Relaxed structures: P212121 Ag2GeO3(001) on Pm-3m SrTiO3(110)

2 cells of Ag2GeO3(001) on 3 of SrTiO3(110), with [010] along [1-11]; the film is strained by +2.7% and −2.5% in the plane and −0.5% along its normal. The learned potential PET-MAD placed the film on the substrate, for up to three pairs of terminations. DFT then relaxed up to 6 Å on each side of the interface, with the rest of the substrate held and the rest of the film rigid, and the same atoms of each slab alone.

The interface (40 Ag, 20 Ge, 123 O, 21 Sr and 21 Ti atoms), relaxed in r2SCAN+rVV10:
225
Lattice="3.902 5.5182 0 -7.804 5.5182 0 0 0 60.48" pbc="T T F"
O -5.85 4.438 7.811
O -1.948 4.438 7.811
O 1.954 4.438 7.811
O 0.002 2.602 8.716
O -3.9 8.12 8.716
O 0.002 8.12 8.716
Ti -1.95 3.034 8.839
Ti 1.952 3.034 8.839
Ti -1.95 8.552 8.839
Sr 0.002 0.075 8.893
Sr -3.901 5.593 8.893
Sr 0.001 5.593 8.893
O -5.852 6.721 10.129
O -1.95 6.721 10.129
O 1.952 6.721 10.129
O -1.952 3.964 10.389
O 1.951 3.964 10.389
O -1.952 9.482 10.389
O -3.902 5.501 11.624
O 0 5.502 11.624
Ti -5.851 5.583 11.617
Ti -1.949 5.583 11.617
Ti 1.953 5.583 11.617
O -3.902 11.02 11.624
Sr -3.901 2.793 11.663
Sr 0.001 2.793 11.663
Sr -3.901 8.312 11.663
O -1.951 1.38 13.009
O -5.853 4.139 13.009
O -1.951 4.139 13.009
O 1.951 4.139 13.009
O -5.853 6.898 13.009
O -1.951 6.898 13.009
Sr 0 0 14.389
O -3.902 2.759 14.389
Ti -1.951 2.759 14.389
O 0 2.759 14.389
Ti 1.951 2.759 14.389
Sr -3.902 5.518 14.389
Sr 0 5.518 14.389
O -3.902 8.277 14.389
Ti -1.951 8.277 14.389
O -1.951 1.38 15.768
O -5.853 4.139 15.768
O -1.951 4.139 15.768
O 1.951 4.139 15.768
O -5.853 6.898 15.768
O -1.951 6.898 15.768
O 0 0 17.148
Sr -3.902 2.759 17.148
Sr 0 2.759 17.148
Ti -5.853 5.518 17.148
O -3.902 5.518 17.148
Ti -1.951 5.518 17.148
O 0 5.518 17.148
Ti 1.951 5.518 17.148
Sr -3.902 8.277 17.148
O -1.951 1.38 18.527
O -5.853 4.139 18.527
O -1.951 4.139 18.527
O 1.951 4.139 18.527
O -5.853 6.898 18.527
O -1.951 6.898 18.527
Sr 0 0 19.907
O -3.902 2.759 19.907
Ti -1.951 2.759 19.907
O 0 2.759 19.907
Ti 1.951 2.759 19.907
Sr -3.902 5.518 19.907
Sr 0 5.518 19.907
O -3.902 8.277 19.907
Ti -1.951 8.277 19.907
O -1.937 4.184 21.234
O -5.834 6.844 21.217
O -1.97 1.406 21.322
O 1.942 4.117 21.279
O -1.948 6.899 21.338
O -1.94 9.603 21.317
O -7.779 5.523 22.615
Ti -1.981 5.481 22.638
Ti -5.88 5.607 22.632
Sr 0.009 8.246 22.626
Sr -3.934 8.307 22.638
Sr -0.01 2.755 22.669
O -3.902 5.468 22.651
O -0.011 5.487 22.731
Ti 1.964 5.504 22.737
O -2.031 4.006 23.897
O -5.76 6.935 23.903
O 2.084 4.087 24.008
O 1.976 6.78 24.133
O -2.006 6.816 24.225
O -1.998 9.663 24.177
O -0.044 2.792 25.217
Sr 0.055 5.517 25.331
Sr -4.033 5.552 25.326
Ti -2 2.895 25.442
O 0.012 8.102 25.378
Ti -1.943 8.332 25.378
Ti 1.794 2.759 25.541
Sr 3.723 5.476 25.572
O -3.774 8.197 25.709
O -2.006 4.436 26.46
O -5.984 6.676 26.489
O 1.788 4.164 26.701
O -1.716 1.517 26.988
O -5.431 3.844 27.093
Ag -4.176 7.499 27.959
Ag -2.509 5.336 28.242
Ag 0.751 1.773 28.318
Ag 0.165 4.35 28.263
Ge -2.062 1.698 28.673
Ge -5.746 4.331 28.72
O 0.152 6.67 28.864
O -3.597 9.527 28.879
O -1.663 3.256 29.318
O -5.33 5.918 29.288
O 2.81 6.199 29.809
O 1.542 3.588 30.035
O -2.501 6.523 30.012
O -1.005 8.935 30.013
Ge 3.025 4.458 30.124
Ge -0.915 7.185 30.197
Ag -2.601 4.148 30.994
Ag -6.35 6.847 30.972
O -0.155 6.77 31.718
O -4.034 9.691 31.692
Ag 0.181 4.478 31.831
Ag -3.711 7.371 31.906
Ag -1.915 1.747 32.354
Ag -5.819 4.511 32.416
O 0.285 2.255 32.568
O -3.638 5.096 32.609
Ag 2.584 4.678 33.441
Ag -1.318 7.437 33.441
Ge 0.94 1.742 34.104
Ge -2.962 4.501 34.104
O -1.224 4.921 34.147
O -5.125 7.68 34.147
O -3.179 2.806 34.364
O -7.08 5.565 34.364
O 1.429 5.236 35.137
O -2.473 7.995 35.137
O 0.118 2.66 35.396
Ge -0.072 4.441 35.425
O -3.784 5.419 35.396
Ge -3.974 7.2 35.425
Ag -2.29 1.914 36.085
Ag -6.192 4.673 36.085
O -0.745 4.859 36.985
O -4.647 7.618 36.985
Ag 2.832 4.356 37.101
Ag -1.07 7.115 37.101
Ag 1.021 1.498 37.651
Ag -2.88 4.257 37.651
O -1.224 1.028 37.765
O -5.126 3.787 37.765
Ag 0.436 4.144 38.667
Ag -3.466 6.903 38.667
Ge -1.82 1.558 39.322
Ge -5.722 4.317 39.322
O 0.344 6.655 39.367
O -3.558 9.414 39.367
O -1.609 3.253 39.584
O -5.511 6.012 39.584
O 1.593 3.586 40.363
O -2.309 6.345 40.363
O 2.906 6.159 40.614
Ge -0.805 7.137 40.646
O -0.996 8.918 40.614
Ge -4.707 9.896 40.646
Ag -2.495 4.148 41.304
Ag -6.397 6.907 41.304
O -0.13 6.721 42.206
O -4.032 9.48 42.206
Ag 0.187 4.464 42.316
Ag -3.715 7.223 42.316
Ag -1.9 1.809 42.872
Ag -5.801 4.568 42.872
O 0.346 2.273 42.987
O -3.556 5.032 42.987
Ag 2.584 4.678 43.881
Ag -1.318 7.437 43.881
Ge 0.94 1.742 44.544
Ge -2.962 4.501 44.544
O -1.224 4.921 44.587
O -5.125 7.68 44.587
O -3.179 2.806 44.804
O -7.08 5.565 44.804
O 1.429 5.236 45.577
O -2.473 7.995 45.577
O 0.118 2.66 45.836
O -3.784 5.419 45.836
Ge -0.072 4.441 45.865
Ge -3.974 7.2 45.865
Ag -2.29 1.914 46.525
Ag -6.192 4.673 46.525
O -0.745 4.859 47.425
O -4.647 7.618 47.425
Ag 2.907 4.38 47.593
Ag -0.995 7.139 47.593
Ag -2.827 4.255 48.08
Ag -6.729 7.014 48.08
O -1.111 1.039 48.267
O -5.013 3.799 48.267
Ag 0.491 4.182 49.003
Ag -3.411 6.941 49.003
O 0.475 6.672 49.834
O -3.427 9.431 49.834
Ge -1.685 1.448 49.884
Ge -5.587 4.207 49.884
O -1.314 3.079 50.298
O -5.216 5.838 50.298
O 1.741 3.533 50.553
O -2.162 6.292 50.553
O 2.989 5.973 51.171
Ge -0.683 6.952 51.203
O -0.913 8.732 51.171
Ge -4.585 9.711 51.203
Ag 1.003 1.622 51.329
Ag -2.899 4.381 51.329
Ag -0.123 4.181 52.02
Ag -4.025 6.94 52.02
O -0.193 6.241 52.659
O -4.095 9 52.659

The strained slab of P212121 Ag2GeO3(001) alone (40 Ag, 20 Ge and 60 O atoms), relaxed in r2SCAN+rVV10:
120
Lattice="3.902 5.5182 0 -7.804 5.5182 0 0 0 40.32" pbc="T T F"
O -1.023 1.215 7.411
Ag -6.782 6.358 7.572
O -4.864 5.404 8.048
Ag -2.615 4.943 8.165
Ag -4.087 7.463 8.742
Ge -1.755 1.523 8.911
O 0.434 6.523 9.044
Ag 0.082 4.244 9.158
O -3.13 9.627 9.258
O -1.777 3.208 9.37
O 2.149 3.563 9.447
Ge -5.417 4.758 9.593
O -2.269 6.458 9.982
O -4.477 3.365 10.117
O -0.964 0.714 10.325
Ge -0.717 7.137 10.283
Ge -4.494 10.019 10.337
Ag 1.075 2.257 10.908
O -5.444 5.89 10.881
Ag -2.429 4.189 11.214
O -0.139 6.745 11.905
Ag -3.694 7.232 12.014
O -4.127 9.496 11.957
Ag 0.169 4.547 12.269
Ag -1.968 1.74 12.668
Ag -5.837 4.529 12.818
O 0.181 2.32 12.931
O -3.527 5.067 12.851
Ag 2.599 4.669 13.713
Ag -1.303 7.428 13.713
Ge 0.956 1.733 14.376
Ge -2.946 4.492 14.376
O -1.208 4.913 14.418
O -5.11 7.672 14.418
O -3.163 2.798 14.636
O -7.065 5.557 14.636
O 1.444 5.228 15.409
O -2.458 7.987 15.409
O 0.134 2.651 15.668
Ge -0.057 4.433 15.696
O -3.768 5.411 15.668
Ge -3.959 7.192 15.696
Ag -2.275 1.906 16.357
Ag -6.177 4.665 16.357
O -0.73 4.851 17.256
O -4.632 7.61 17.256
Ag 2.847 4.348 17.373
Ag -1.055 7.107 17.373
Ag 1.037 1.49 17.922
Ag -2.865 4.249 17.922
O -1.209 1.019 18.037
O -5.111 3.778 18.037
Ag 0.451 4.136 18.938
Ag -3.451 6.895 18.938
Ge -1.805 1.55 19.594
Ge -5.707 4.309 19.594
O 0.359 6.646 19.639
O -3.543 9.405 19.639
O -1.593 3.244 19.855
O -5.495 6.003 19.855
O 1.608 3.577 20.634
O -2.294 6.337 20.634
O 2.921 6.15 20.886
Ge -0.79 7.128 20.918
O -0.981 8.909 20.886
Ge -4.692 9.887 20.918
Ag -2.479 4.139 21.575
Ag -6.381 6.899 21.575
O -0.114 6.713 22.478
O -4.016 9.472 22.478
Ag 0.202 4.456 22.587
Ag -3.7 7.215 22.587
Ag -1.884 1.801 23.143
Ag -5.786 4.56 23.143
O 0.362 2.264 23.259
O -3.54 5.024 23.259
Ag 2.599 4.669 24.153
Ag -1.303 7.428 24.153
Ge 0.956 1.733 24.816
Ge -2.946 4.492 24.816
O -1.208 4.913 24.858
O -5.11 7.672 24.858
O -3.163 2.798 25.076
O -7.065 5.557 25.076
O 1.444 5.228 25.849
O -2.458 7.987 25.849
O 0.134 2.651 26.108
Ge -0.057 4.433 26.136
O -3.768 5.411 26.108
Ge -3.959 7.192 26.136
Ag -2.275 1.906 26.797
Ag -6.177 4.665 26.797
O -0.73 4.851 27.696
O -4.632 7.61 27.696
Ag 2.923 4.372 27.865
Ag -0.979 7.131 27.865
Ag -2.812 4.247 28.352
Ag -6.714 7.006 28.352
O -1.096 1.031 28.538
O -4.998 3.79 28.538
Ag 0.507 4.173 29.274
Ag -3.396 6.932 29.274
O 0.491 6.664 30.105
O -3.411 9.423 30.105
Ge -1.67 1.439 30.156
Ge -5.572 4.198 30.156
O -1.299 3.07 30.57
O -5.201 5.829 30.57
O 1.756 3.524 30.824
O -2.146 6.283 30.824
O 3.004 5.965 31.443
O -0.898 8.724 31.443
Ge -0.667 6.943 31.475
Ge -4.569 9.702 31.475
Ag 1.018 1.614 31.6
Ag -2.884 4.373 31.6
Ag -0.107 4.172 32.292
Ag -4.009 6.931 32.292
O -0.177 6.233 32.931
O -4.079 8.992 32.931
